Relaxed structures: C2/m CuAl(001) on Fm-3m K2Te(111)

5 cells of CuAl(001) on 4 of K2Te(111), with [150] along [10-1]; the film is strained by −1.9% and −3.6% in the plane and +2.6% along its normal. The learned potential PET-MAD placed the film on the substrate, for up to three pairs of terminations. DFT then relaxed up to 6 Å on each side of the interface, with the rest of the substrate held and the rest of the film rigid, and the same atoms of each slab alone.

The interface (75 Al, 75 Cu, 32 K and 16 Te atoms), relaxed in r2SCAN+rVV10:
198
Lattice="11.4991 0 0 -5.7496 9.9585 0 0 0 48" pbc="T T F"
K -0.001 3.322 7.362
K 5.748 3.322 7.362
K -2.876 8.302 7.362
K 2.874 8.302 7.362
Te 0 0.001 8.467
Te 5.75 0.001 8.467
Te -2.875 4.98 8.467
Te 2.875 4.98 8.467
K 2.883 1.669 9.68
K 8.633 1.669 9.68
K 0.008 6.648 9.68
K 5.758 6.648 9.68
K 0 0 12.014
K 5.75 0 12.014
K -2.875 4.979 12.014
K 2.875 4.979 12.014
Te 2.875 1.66 13.188
Te 8.624 1.66 13.188
Te 0 6.639 13.188
Te 5.75 6.639 13.188
K 0 3.32 14.361
K 5.75 3.32 14.361
K -2.875 8.299 14.361
K 2.875 8.299 14.361
K 2.875 1.66 16.709
K 8.624 1.66 16.709
K 0 6.639 16.709
K 5.75 6.639 16.709
Te 0 3.32 17.882
Te 5.75 3.32 17.882
Te -2.875 8.299 17.882
Te 2.875 8.299 17.882
K 0 0 19.056
K 5.75 0 19.056
K -2.875 4.979 19.056
K 2.875 4.979 19.056
K 2.927 8.39 21.344
K -2.978 8.079 21.425
K 5.698 3.445 21.565
K 2.631 2.006 21.905
K -0.138 6.73 22.199
Te 5.312 0.144 22.309
Te 8.745 4.595 22.405
Te 5.856 9.718 22.422
Te 2.823 5.405 22.769
K 8.237 1.07 23.168
K -0.086 2.962 23.32
K 6.188 6.522 23.352
Cu 5.017 1.342 24.757
Cu -2.063 5.758 24.771
Cu -4.163 9.408 24.828
Cu 4.836 9.709 24.846
Cu 8.492 3.456 24.921
Cu 2.522 1.785 25.042
Cu 5.979 3.744 24.995
Cu 0.713 5.45 25.005
Cu 3.684 7.177 24.95
Cu 1.359 7.825 25.004
Al -3.181 7.591 26.105
Al 9.574 1.677 26.199
Al -0.553 7.063 26.174
Al 2.971 9.046 26.24
Al 0.301 9.645 26.238
Al 4.17 2.929 26.331
Al 1.508 3.616 26.299
Al 4.884 5.565 26.283
Al 0.673 0.982 26.369
Al 7.563 5.019 26.354
Al 3.417 0.183 26.522
Al 6.913 2.215 26.532
Al -1.122 4.287 26.527
Al 5.666 8.171 26.543
Al 2.251 6.251 26.773
Cu 7.891 0.512 27.941
Cu -2.25 6.109 27.932
Cu -1.342 8.456 27.923
Cu 10.387 0.113 27.966
Cu 2.372 2.066 27.979
Cu -0.188 2.504 27.951
Cu 5.811 4.055 27.979
Cu 3.299 4.435 27.988
Cu 6.717 6.493 27.953
Cu 1.181 8.113 27.988
Al 5.828 0.064 29.253
Cu 3.389 0.284 29.301
Al 0.947 0.535 29.285
Al 9.283 2.066 29.27
Cu 6.853 2.29 29.307
Al 4.417 2.501 29.323
Al 1.226 4.044 29.262
Cu -1.211 4.299 29.262
Al 7.855 4.534 29.267
Al 4.685 6.034 29.257
Cu 2.239 6.275 29.327
Al -0.198 6.516 29.252
Al -3.374 8.027 29.262
Cu 5.685 8.27 29.275
Al 3.252 8.498 29.268
Cu 7.899 0.471 30.602
Cu -0.151 2.462 30.602
Cu 3.299 4.454 30.602
Cu 6.749 6.446 30.602
Cu -1.301 8.438 30.602
Cu 10.409 0.093 30.66
Cu 2.36 2.085 30.66
Cu 5.809 4.077 30.66
Cu -2.24 6.068 30.66
Cu 1.21 8.06 30.66
Al 3.371 0.35 31.954
Al 6.821 2.342 31.954
Al -1.228 4.333 31.954
Al 2.221 6.325 31.954
Al 5.671 8.317 31.954
Al 9.509 1.658 32.167
Al 1.46 3.649 32.167
Al 4.909 5.641 32.167
Al -3.14 7.633 32.167
Al 0.31 9.624 32.167
Al 0.697 0.974 32.381
Al 4.147 2.965 32.381
Al 7.596 4.957 32.381
Al -0.453 6.949 32.381
Al 2.997 8.941 32.381
Cu 7.672 0.853 33.731
Cu 5.161 1.231 33.672
Cu -0.378 2.844 33.731
Cu 8.61 3.223 33.672
Cu 3.072 4.836 33.731
Cu 0.561 5.214 33.672
Cu 6.522 6.828 33.731
Cu 4.011 7.206 33.672
Cu -1.528 8.819 33.731
Cu -4.039 9.198 33.672
Al 3.107 0.798 35.03
Cu 0.676 1.024 35.045
Al 6.556 2.789 35.03
Cu 4.126 3.016 35.045
Al -1.493 4.781 35.03
Cu 7.576 5.008 35.045
Al 1.957 6.773 35.03
Cu -0.474 7 35.045
Al 5.406 8.764 35.03
Cu 2.976 8.991 35.045
Al 9.743 1.253 35.061
Al 1.694 3.245 35.061
Al 5.143 5.237 35.061
Al -2.906 7.229 35.061
Al 0.544 9.22 35.061
Cu 7.683 0.837 36.38
Cu 5.178 1.192 36.36
Cu -0.367 2.829 36.38
Cu 8.628 3.184 36.36
Cu 3.083 4.821 36.38
Cu 0.578 5.175 36.36
Cu 6.533 6.812 36.38
Cu 4.028 7.167 36.36
Cu -1.517 8.804 36.38
Cu -4.021 9.159 36.36
Al 0.642 1.076 37.654
Al 4.092 3.068 37.654
Al 7.542 5.059 37.654
Al -0.508 7.051 37.654
Al 2.942 9.043 37.654
Al 3.33 0.407 37.89
Al 6.779 2.399 37.89
Al -1.27 4.391 37.89
Al 2.18 6.383 37.89
Al 5.629 8.374 37.89
Al 9.472 1.718 38.135
Al 1.423 3.71 38.135
Al 4.873 5.701 38.135
Al -3.177 7.693 38.135
Al 0.273 9.685 38.135
Cu 2.439 1.947 39.445
Cu 5.889 3.939 39.445
Cu -2.16 5.93 39.445
Cu 1.29 7.922 39.445
Cu 4.739 9.914 39.445
Cu 4.924 1.629 39.483
Cu 8.373 3.62 39.483
Cu 0.324 5.612 39.483
Cu 3.774 7.604 39.483
Cu -4.275 9.596 39.483
Al 0.343 1.593 40.613
Al 3.793 3.584 40.613
Al 7.242 5.576 40.613
Al -0.807 7.568 40.613
Al 2.643 9.56 40.613
Al 3.555 0.014 40.712
Cu 9.431 1.787 40.706
Al 7.005 2.005 40.712
Cu 1.381 3.779 40.706
Al -1.045 3.997 40.712
Cu 4.831 5.771 40.706
Al 2.405 5.989 40.712
Cu -3.219 7.763 40.706
Al 5.855 7.981 40.712
Cu 0.231 9.754 40.706

The strained slab of C2/m CuAl(001) alone (75 Al and 75 Cu atoms), relaxed in r2SCAN+rVV10:
150
Lattice="11.4991 0 0 -5.7496 9.9585 0 0 0 28.8" pbc="T T F"
Cu 5.052 1.408 6.537
Cu 2.54 1.778 6.484
Cu 8.502 3.4 6.537
Cu 5.99 3.77 6.484
Cu 0.452 5.391 6.537
Cu -2.06 5.761 6.484
Cu 3.902 7.383 6.537
Cu 1.39 7.753 6.484
Cu -4.147 9.375 6.537
Cu 4.84 9.745 6.484
Al 0.637 1.089 7.814
Al 9.518 1.643 7.767
Al 4.087 3.081 7.814
Al 1.469 3.635 7.767
Al 7.536 5.072 7.814
Al 4.919 5.627 7.767
Al -0.513 7.064 7.814
Al -3.131 7.618 7.767
Al 2.937 9.056 7.814
Al 0.319 9.61 7.767
Al 3.428 0.239 8.105
Al 6.878 2.231 8.105
Al -1.172 4.223 8.105
Al 2.278 6.214 8.105
Al 5.728 8.206 8.105
Cu 10.401 0.116 9.504
Cu 7.87 0.512 9.515
Cu 2.352 2.107 9.504
Cu -0.18 2.503 9.515
Cu 5.801 4.099 9.504
Cu 3.27 4.495 9.515
Cu -2.248 6.091 9.504
Cu 6.72 6.487 9.515
Cu 1.202 8.083 9.504
Cu -1.33 8.478 9.515
Al 5.822 0.083 10.802
Cu 3.383 0.319 10.849
Al 0.949 0.548 10.824
Al 9.272 2.074 10.802
Cu 6.832 2.311 10.849
Al 4.399 2.54 10.824
Al 1.222 4.066 10.802
Cu -1.217 4.303 10.849
Al 7.849 4.532 10.824
Al 4.672 6.058 10.802
Cu 2.233 6.295 10.849
Al -0.2 6.524 10.824
Al -3.377 8.049 10.802
Cu 5.682 8.286 10.849
Al 3.249 8.515 10.824
Cu 7.889 0.491 12.148
Cu -0.16 2.483 12.148
Cu 3.289 4.475 12.148
Cu 6.739 6.466 12.148
Cu -1.31 8.458 12.148
Cu 10.399 0.114 12.206
Cu 2.35 2.106 12.206
Cu 5.8 4.097 12.206
Cu -2.25 6.089 12.206
Cu 1.2 8.081 12.206
Al 3.362 0.371 13.499
Al 6.811 2.362 13.499
Al -1.238 4.354 13.499
Al 2.212 6.346 13.499
Al 5.661 8.338 13.499
Al 9.499 1.678 13.712
Al 1.45 3.67 13.712
Al 4.9 5.662 13.712
Al -3.149 7.653 13.712
Al 0.3 9.645 13.712
Al 0.687 0.994 13.927
Al 4.137 2.986 13.927
Al 7.587 4.978 13.927
Al -0.463 6.969 13.927
Al 2.987 8.961 13.927
Cu 5.151 1.251 15.218
Cu 8.601 3.243 15.218
Cu 0.551 5.235 15.218
Cu 4.001 7.226 15.218
Cu -4.048 9.218 15.218
Cu 7.662 0.873 15.277
Cu -0.387 2.865 15.277
Cu 3.062 4.856 15.277
Cu 6.512 6.848 15.277
Cu -1.537 8.84 15.277
Al 3.097 0.818 16.576
Cu 0.667 1.045 16.591
Al 9.733 1.274 16.607
Al 6.547 2.81 16.576
Cu 4.117 3.037 16.591
Al 1.684 3.266 16.607
Al -1.503 4.802 16.576
Cu 7.566 5.029 16.591
Al 5.134 5.257 16.607
Al 1.947 6.793 16.576
Cu -0.483 7.02 16.591
Al -2.916 7.249 16.607
Al 5.397 8.785 16.576
Cu 2.967 9.012 16.591
Al 0.534 9.241 16.607
Cu 7.673 0.858 17.926
Cu 5.168 1.212 17.906
Cu -0.376 2.85 17.926
Cu 8.618 3.204 17.906
Cu 3.074 4.841 17.926
Cu 0.569 5.196 17.906
Cu 6.523 6.833 17.926
Cu 4.018 7.188 17.906
Cu -1.526 8.825 17.926
Cu -4.031 9.179 17.906
Al 0.632 1.097 19.2
Al 4.082 3.088 19.2
Al 7.532 5.08 19.2
Al -0.517 7.072 19.2
Al 2.932 9.063 19.2
Al 3.32 0.428 19.436
Al 6.77 2.42 19.436
Al -1.28 4.412 19.436
Al 2.17 6.403 19.436
Al 5.62 8.395 19.436
Al 9.463 1.739 19.681
Al 1.413 3.73 19.681
Al 4.863 5.722 19.681
Al -3.186 7.714 19.681
Al 0.263 9.705 19.681
Cu 4.914 1.649 21.029
Cu 2.43 1.968 20.99
Cu 8.364 3.641 21.029
Cu 5.88 3.959 20.99
Cu 0.314 5.633 21.029
Cu -2.17 5.951 20.99
Cu 3.764 7.625 21.029
Cu 1.28 7.943 20.99
Cu -4.285 9.616 21.029
Cu 4.73 9.934 20.99
Al 0.333 1.613 22.158
Al 3.783 3.605 22.158
Al 7.233 5.597 22.158
Al -0.817 7.589 22.158
Al 2.633 9.58 22.158
Al 3.545 0.034 22.257
Cu 9.421 1.808 22.252
Al 6.995 2.026 22.257
Cu 1.371 3.8 22.252
Al -1.054 4.018 22.257
Cu 4.821 5.791 22.252
Al 2.395 6.01 22.257
Cu -3.228 7.783 22.252
Al 5.845 8.001 22.257
Cu 0.222 9.775 22.252

The interface (75 Al, 75 Cu, 32 K and 16 Te atoms), relaxed in r2SCAN+rVV10:
198
Lattice="11.4991 0 0 -5.7496 9.9585 0 0 0 48" pbc="T T F"
K -0.001 3.322 7.379
K 5.748 3.322 7.379
K -2.876 8.302 7.379
K 2.874 8.302 7.379
Te 0 0.001 8.485
Te 5.75 0.001 8.485
Te -2.875 4.98 8.485
Te 2.875 4.98 8.485
K 2.883 1.669 9.698
K 8.633 1.669 9.698
K 0.008 6.648 9.698
K 5.758 6.648 9.698
K 0 0 12.032
K 5.75 0 12.032
K -2.875 4.979 12.032
K 2.875 4.979 12.032
Te 2.875 1.66 13.205
Te 8.624 1.66 13.205
Te 0 6.639 13.205
Te 5.75 6.639 13.205
K 0 3.32 14.379
K 5.75 3.32 14.379
K -2.875 8.299 14.379
K 2.875 8.299 14.379
K 2.875 1.66 16.726
K 8.624 1.66 16.726
K 0 6.639 16.726
K 5.75 6.639 16.726
Te 0 3.32 17.9
Te 5.75 3.32 17.9
Te -2.875 8.299 17.9
Te 2.875 8.299 17.9
K 0 0 19.073
K 5.75 0 19.073
K -2.875 4.979 19.073
K 2.875 4.979 19.073
K 0.028 3.319 21.514
K -2.824 8.247 21.525
K 8.562 1.627 21.641
K 5.742 6.528 21.695
Te -2.842 4.925 22.275
Te 2.852 4.918 22.507
Te -0.03 9.918 22.5
Te 5.731 9.898 22.57
K 2.933 8.301 22.801
K 2.729 1.544 22.944
K 5.784 3.302 23.09
K -0.051 6.588 23.15
Cu 10.473 1.721 24.738
Cu 6.746 8.161 24.707
Cu 4.533 0.038 24.904
Cu 2.332 3.862 24.934
Cu 3.382 6.026 24.894
Cu 1.189 9.836 24.906
Cu 8.025 2.044 25.008
Cu -0.09 3.993 24.992
Cu 5.804 5.883 25.026
Cu -2.313 7.836 25.022
Al 9.066 0.177 26.119
Al 1.004 2.165 26.135
Al 9.322 3.706 26.093
Al 7.891 6.18 26.109
Al 4.7 7.734 26.095
Al -3.355 9.711 26.116
Al 5.867 1.763 26.21
Cu 3.447 1.958 26.203
Al 4.49 4.164 26.24
Al 1.228 5.727 26.221
Cu 2.267 7.923 26.179
Al -0.157 8.122 26.249
Cu 6.907 3.956 26.272
Cu -1.19 5.919 26.278
Cu 5.733 9.919 26.303
Cu 4.476 0.132 27.499
Cu 2.388 3.756 27.537
Cu 3.343 6.118 27.489
Cu 6.78 8.099 27.5
Cu 1.25 9.738 27.532
Cu 10.439 1.762 27.551
Cu 7.938 2.145 27.593
Cu -0.135 4.119 27.591
Cu 5.866 5.749 27.619
Cu -2.223 7.717 27.619
Al 3.425 2.017 28.828
Al 2.235 7.965 28.818
Al 11.449 0.018 28.88
Al 6.843 3.998 28.879
Al -1.188 6 28.882
Al 4.927 7.335 29.044
Al -3.13 9.32 29.045
Al 6.083 1.324 29.071
Al 9.535 3.33 29.068
Al 1.501 5.313 29.075
Al 8.792 0.615 29.267
Al 0.752 2.615 29.271
Al 4.2 4.638 29.274
Al 7.632 6.623 29.293
Al -0.428 8.601 29.276
Cu 1.745 0.896 30.591
Cu 5.194 2.887 30.591
Cu 8.644 4.879 30.591
Cu 0.595 6.871 30.591
Cu 4.044 8.863 30.591
Cu 4.256 0.517 30.65
Cu 7.705 2.509 30.65
Cu -0.344 4.501 30.65
Cu 3.106 6.492 30.65
Cu 6.556 8.484 30.65
Al 11.19 0.463 31.949
Al 3.14 2.454 31.949
Al 6.59 4.446 31.949
Al -1.459 6.438 31.949
Al 1.99 8.429 31.949
Cu 8.759 0.689 31.964
Al 6.327 0.918 31.98
Cu 0.71 2.681 31.964
Al 9.777 2.91 31.98
Cu 4.16 4.673 31.964
Al 1.727 4.902 31.98
Cu 7.61 6.665 31.964
Al 5.177 6.893 31.98
Cu -0.44 8.656 31.964
Al -2.872 8.885 31.98
Cu 4.274 0.485 33.337
Cu 1.763 0.862 33.28
Cu 7.723 2.476 33.337
Cu 5.213 2.854 33.28
Cu -0.326 4.468 33.337
Cu 8.663 4.846 33.28
Cu 3.124 6.46 33.337
Cu 0.613 6.837 33.28
Cu 6.574 8.451 33.337
Cu 4.063 8.829 33.28
Al 8.735 0.742 34.631
Al 0.686 2.733 34.631
Al 4.135 4.725 34.631
Al 7.585 6.717 34.631
Al -0.464 8.708 34.631
Al 11.423 0.057 34.844
Al 3.374 2.049 34.844
Al 6.824 4.041 34.844
Al -1.226 6.032 34.844
Al 2.224 8.024 34.844
Al 6.061 1.365 35.058
Al 9.511 3.357 35.058
Al 1.461 5.349 35.058
Al 4.911 7.34 35.058
Al -3.138 9.332 35.058
Cu 10.526 1.615 36.346
Cu 2.476 3.607 36.346
Cu 5.926 5.598 36.346
Cu -2.123 7.59 36.346
Cu 1.326 9.582 36.346
Cu 1.532 1.256 36.366
Cu 4.982 3.247 36.366
Cu 8.431 5.239 36.366
Cu 0.382 7.231 36.366
Cu 3.832 9.222 36.366
Al 8.461 1.206 37.709
Cu 6.031 1.429 37.654
Al 3.605 1.648 37.728
Al 0.411 3.198 37.709
Cu 9.48 3.421 37.654
Al 7.055 3.64 37.728
Al 3.861 5.19 37.709
Cu 1.431 5.412 37.654
Al -0.994 5.632 37.728
Al 7.311 7.181 37.709
Cu 4.881 7.404 37.654
Al 2.455 7.623 37.728
Al -0.739 9.173 37.709
Cu -3.169 9.396 37.654
Al 5.905 9.615 37.728
Cu 10.536 1.594 39.026
Cu 2.486 3.586 39.026
Cu 5.936 5.578 39.026
Cu -2.113 7.569 39.026
Cu 1.336 9.561 39.026
Cu 1.533 1.255 39.05
Cu 4.982 3.247 39.05
Cu 8.432 5.238 39.05
Cu 0.383 7.23 39.05
Cu 3.832 9.222 39.05
Al 6.03 1.418 40.268
Al 9.48 3.409 40.268
Al 1.43 5.401 40.268
Al 4.88 7.393 40.268
Al -3.169 9.384 40.268
Al 11.44 0.022 40.712
Al 8.667 0.841 40.716
Al 3.39 2.014 40.712
Al 0.618 2.832 40.716
Al 6.84 4.006 40.712
Al 4.067 4.824 40.716
Al -1.209 5.997 40.712
Al 7.517 6.816 40.716
Al 2.24 7.989 40.712
Al -0.532 8.807 40.716

The strained slab of C2/m CuAl(001) alone (75 Al and 75 Cu atoms), relaxed in r2SCAN+rVV10:
150
Lattice="11.4991 0 0 -5.7496 9.9585 0 0 0 28.8" pbc="T T F"
Cu 4.525 0.066 6.463
Cu 10.394 1.847 6.484
Cu 7.975 2.058 6.463
Cu 2.344 3.839 6.484
Cu -0.075 4.049 6.463
Cu 5.794 5.83 6.484
Cu 3.375 6.041 6.463
Cu -2.256 7.822 6.484
Cu 6.825 8.033 6.463
Cu 1.194 9.814 6.484
Al 5.857 1.744 7.633
Al 9.306 3.735 7.633
Al 1.257 5.727 7.633
Al 4.707 7.719 7.633
Al -3.343 9.71 7.633
Al 9.053 0.188 7.657
Al 1.004 2.179 7.657
Al 4.453 4.171 7.657
Al 7.903 6.163 7.657
Al -0.146 8.155 7.657
Cu 3.433 1.955 7.822
Cu 6.882 3.947 7.822
Cu -1.167 5.939 7.822
Cu 2.283 7.93 7.822
Cu 5.732 9.922 7.822
Cu 4.478 0.151 9.099
Cu 10.44 1.763 9.131
Cu 7.928 2.143 9.099
Cu 2.391 3.755 9.131
Cu -0.121 4.135 9.099
Cu 5.841 5.746 9.131
Cu 3.329 6.126 9.099
Cu -2.209 7.738 9.131
Cu 6.778 8.118 9.099
Cu 1.241 9.73 9.131
Al 11.444 0.027 10.422
Al 3.395 2.019 10.422
Al 6.845 4.011 10.422
Al -1.205 6.002 10.422
Al 2.245 7.994 10.422
Al 6.077 1.359 10.595
Al 9.527 3.35 10.595
Al 1.478 5.342 10.595
Al 4.927 7.334 10.595
Al -3.122 9.325 10.595
Al 8.785 0.64 10.821
Al 0.735 2.632 10.821
Al 4.185 4.623 10.821
Al 7.635 6.615 10.821
Al -0.415 8.607 10.821
Cu 1.741 0.903 12.137
Cu 5.19 2.894 12.137
Cu 8.64 4.886 12.137
Cu 0.591 6.878 12.137
Cu 4.04 8.87 12.137
Cu 4.252 0.524 12.196
Cu 7.701 2.516 12.196
Cu -0.348 4.508 12.196
Cu 3.102 6.5 12.196
Cu 6.551 8.491 12.196
Al 11.186 0.47 13.495
Cu 8.755 0.697 13.51
Al 6.323 0.925 13.526
Al 3.136 2.461 13.495
Cu 0.706 2.688 13.51
Al 9.773 2.917 13.526
Al 6.586 4.453 13.495
Cu 4.156 4.68 13.51
Al 1.723 4.909 13.526
Al -1.463 6.445 13.495
Cu 7.606 6.672 13.51
Al 5.173 6.901 13.526
Al 1.986 8.437 13.495
Cu -0.444 8.663 13.51
Al -2.876 8.892 13.526
Cu 1.759 0.869 14.825
Cu 5.209 2.861 14.825
Cu 8.659 4.853 14.825
Cu 0.609 6.844 14.825
Cu 4.059 8.836 14.825
Cu 4.27 0.492 14.883
Cu 7.719 2.483 14.883
Cu -0.33 4.475 14.883
Cu 3.12 6.467 14.883
Cu 6.57 8.459 14.883
Al 8.731 0.749 16.177
Al 0.682 2.74 16.177
Al 4.131 4.732 16.177
Al 7.581 6.724 16.177
Al -0.468 8.716 16.177
Al 11.419 0.065 16.39
Al 3.37 2.056 16.39
Al 6.82 4.048 16.39
Al -1.23 6.04 16.39
Al 2.22 8.031 16.39
Al 6.057 1.372 16.604
Al 9.506 3.364 16.604
Al 1.457 5.356 16.604
Al 4.907 7.347 16.604
Al -3.143 9.339 16.604
Cu 1.528 1.263 17.911
Cu 10.521 1.622 17.892
Cu 4.978 3.254 17.911
Cu 2.472 3.614 17.892
Cu 8.427 5.246 17.911
Cu 5.922 5.606 17.892
Cu 0.378 7.238 17.911
Cu -2.127 7.597 17.892
Cu 3.828 9.229 17.911
Cu 1.322 9.589 17.892
Cu 6.026 1.436 19.2
Cu 9.476 3.428 19.2
Cu 1.427 5.419 19.2
Cu 4.877 7.411 19.2
Cu -3.173 9.403 19.2
Al 8.457 1.213 19.255
Al 3.601 1.655 19.274
Al 0.407 3.205 19.255
Al 7.051 3.647 19.274
Al 3.857 5.197 19.255
Al -0.998 5.639 19.274
Al 7.307 7.189 19.255
Al 2.451 7.63 19.274
Al -0.743 9.18 19.255
Al 5.901 9.622 19.274
Cu 1.528 1.262 20.596
Cu 10.532 1.601 20.572
Cu 4.978 3.254 20.596
Cu 2.482 3.593 20.572
Cu 8.428 5.245 20.596
Cu 5.932 5.585 20.572
Cu 0.379 7.237 20.596
Cu -2.118 7.577 20.572
Cu 3.828 9.229 20.596
Cu 1.332 9.568 20.572
Al 6.026 1.425 21.814
Al 9.476 3.417 21.814
Al 1.426 5.408 21.814
Al 4.876 7.4 21.814
Al -3.173 9.392 21.814
Al 11.435 0.03 22.258
Al 8.663 0.848 22.262
Al 3.386 2.021 22.258
Al 0.614 2.839 22.262
Al 6.836 4.013 22.258
Al 4.063 4.831 22.262
Al -1.214 6.005 22.258
Al 7.513 6.823 22.262
Al 2.236 7.996 22.258
Al -0.536 8.815 22.262

The interface (75 Al, 75 Cu, 32 K and 16 Te atoms), relaxed in r2SCAN+rVV10:
198
Lattice="11.4991 0 0 -5.7496 9.9585 0 0 0 48" pbc="T T F"
K -0.001 3.322 6.982
K 5.748 3.322 6.982
K -2.876 8.302 6.982
K 2.874 8.302 6.982
Te 0 0.001 8.088
Te 5.75 0.001 8.088
Te -2.875 4.98 8.088
Te 2.875 4.98 8.088
K 2.883 1.669 9.301
K 8.633 1.669 9.301
K 0.008 6.648 9.301
K 5.758 6.648 9.301
K 0 0 11.635
K 5.75 0 11.635
K -2.875 4.979 11.635
K 2.875 4.979 11.635
Te 2.875 1.66 12.808
Te 8.624 1.66 12.808
Te 0 6.639 12.808
Te 5.75 6.639 12.808
K 0 3.32 13.982
K 5.75 3.32 13.982
K -2.875 8.299 13.982
K 2.875 8.299 13.982
K 2.875 1.66 16.329
K 8.624 1.66 16.329
K 0 6.639 16.329
K 5.75 6.639 16.329
Te 0 3.32 17.503
Te 5.75 3.32 17.503
Te -2.875 8.299 17.503
Te 2.875 8.299 17.503
K 0 0 18.677
K 5.75 0 18.677
K -2.875 4.979 18.677
K 2.875 4.979 18.677
K -0.086 3.237 21.014
K -2.793 8.232 20.979
K 5.782 3.413 21.103
K 2.962 8.249 21.093
Te -2.901 5.05 22.033
Te 5.885 9.709 22.067
Te 6.039 0.16 22.154
Te 2.678 4.862 22.161
K 2.953 1.523 22.516
K -0.033 6.771 22.548
K 8.977 1.789 22.956
K 5.556 6.473 23.109
Al 5.939 9.418 25.011
Al 0.93 9.878 25.031
Al 2.17 4.045 25.064
Cu 8.109 5.609 25.194
Cu 1.188 1.747 25.324
Al 7.047 3.345 25.276
Cu 4.621 3.658 25.316
Al 2.42 7.421 25.346
Cu 3.437 9.566 25.338
Al -2.378 7.853 25.435
Al -1.01 5.444 25.495
Cu 0.015 7.646 25.456
Al 3.518 1.609 25.639
Al 10.399 1.612 25.927
Al 5.841 5.524 26.095
Cu 8.085 1.435 26.517
Cu 9.131 3.755 26.528
Cu 7.023 7.519 26.506
Cu 4.567 7.771 26.468
Cu -3.567 9.803 26.479
Cu 5.668 1.799 26.577
Cu 0.182 3.538 26.58
Cu 3.518 5.456 26.6
Cu 1.091 5.825 26.591
Cu -1.018 9.485 26.604
Al 8.072 5.734 27.845
Al 1.17 1.764 27.916
Al 4.537 3.701 27.924
Al 3.403 9.689 27.903
Al -0.064 7.704 27.964
Al 7.232 3.083 28.078
Al 2.668 7.055 28.139
Al 6.072 9.092 28.054
Al 3.833 0.993 28.233
Al -0.756 5.013 28.198
Al -2.739 8.354 28.343
Al 6.523 0.37 28.368
Al 1.917 4.372 28.395
Al 9.922 2.397 28.469
Al 5.327 6.437 28.497
Cu 1.956 0.249 29.719
Cu 10.956 0.629 29.679
Cu 5.44 2.259 29.713
Cu 2.906 2.616 29.692
Cu 8.849 4.256 29.698
Cu 6.353 4.615 29.675
Cu 0.824 6.24 29.743
Cu -1.712 6.616 29.663
Cu 4.267 8.259 29.737
Cu 1.753 8.597 29.676
Al 8.9 0.208 31.026
Cu 6.47 0.435 31.041
Al 0.85 2.2 31.026
Cu 9.919 2.427 31.041
Al 4.3 4.192 31.026
Cu 1.87 4.418 31.041
Al 7.75 6.183 31.026
Cu 5.32 6.41 31.041
Al -0.3 8.175 31.026
Cu -2.73 8.402 31.041
Al 4.037 0.664 31.056
Al 7.487 2.656 31.056
Al -0.563 4.647 31.056
Al 2.887 6.639 31.056
Al 6.337 8.631 31.056
Cu 1.984 0.23 32.414
Cu 10.972 0.608 32.356
Cu 5.434 2.222 32.414
Cu 2.923 2.599 32.356
Cu 8.883 4.214 32.414
Cu 6.373 4.591 32.356
Cu 0.834 6.205 32.414
Cu -1.677 6.583 32.356
Cu 4.284 8.197 32.414
Cu 1.773 8.575 32.356
Al 6.445 0.487 33.707
Al 9.895 2.479 33.707
Al 1.845 4.471 33.707
Al 5.295 6.462 33.707
Al -2.754 8.454 33.707
Al 1.084 1.795 33.92
Al 4.534 3.786 33.92
Al 7.983 5.778 33.92
Al -0.066 7.77 33.92
Al 3.384 9.762 33.92
Al 3.771 1.111 34.135
Al 7.221 3.103 34.135
Al -0.829 5.094 34.135
Al 2.621 7.086 34.135
Al 6.071 9.078 34.135
Cu 8.234 1.368 35.426
Cu 0.185 3.36 35.426
Cu 3.635 5.351 35.426
Cu 7.085 7.343 35.426
Cu -0.965 9.335 35.426
Cu 10.746 0.99 35.485
Cu 2.696 2.981 35.485
Cu 6.146 4.973 35.485
Cu -1.903 6.965 35.485
Cu 1.546 8.956 35.485
Al 6.173 0.95 36.772
Cu 3.748 1.161 36.773
Al 1.323 1.38 36.806
Al 9.622 2.942 36.772
Cu 7.198 3.153 36.773
Al 4.773 3.372 36.806
Al 1.573 4.933 36.772
Cu -0.851 5.145 36.773
Al 8.223 5.363 36.806
Al 5.023 6.925 36.772
Cu 2.599 7.136 36.773
Al 0.173 7.355 36.806
Al -3.027 8.917 36.772
Cu 6.048 9.128 36.773
Al 3.623 9.347 36.806
Cu 10.754 0.979 38.084
Cu 8.24 1.349 38.09
Cu 2.704 2.971 38.084
Cu 0.191 3.34 38.09
Cu 6.154 4.963 38.084
Cu 3.641 5.332 38.09
Cu -1.895 6.954 38.084
Cu 7.09 7.324 38.09
Cu 1.555 8.946 38.084
Cu -0.959 9.315 38.09
Al 3.702 1.233 39.453
Al 7.152 3.224 39.453
Al -0.897 5.216 39.453
Al 2.552 7.208 39.453
Al 6.002 9.2 39.453
Al 6.473 0.423 39.75
Al 9.923 2.414 39.75
Al 1.874 4.406 39.75
Al 5.323 6.398 39.75
Al -2.726 8.39 39.75
Al 1.06 1.827 39.822
Al 4.51 3.819 39.822
Al 7.96 5.811 39.822
Al -0.09 7.802 39.822
Al 3.36 9.794 39.822
Cu 2.066 0.087 41.049
Cu 5.515 2.079 41.049
Cu 8.965 4.071 41.049
Cu 0.916 6.062 41.049
Cu 4.365 8.054 41.049
Cu 8.041 1.689 41.084
Cu -0.008 3.681 41.084
Cu 3.441 5.673 41.084
Cu 6.891 7.665 41.084
Cu -1.158 9.656 41.084
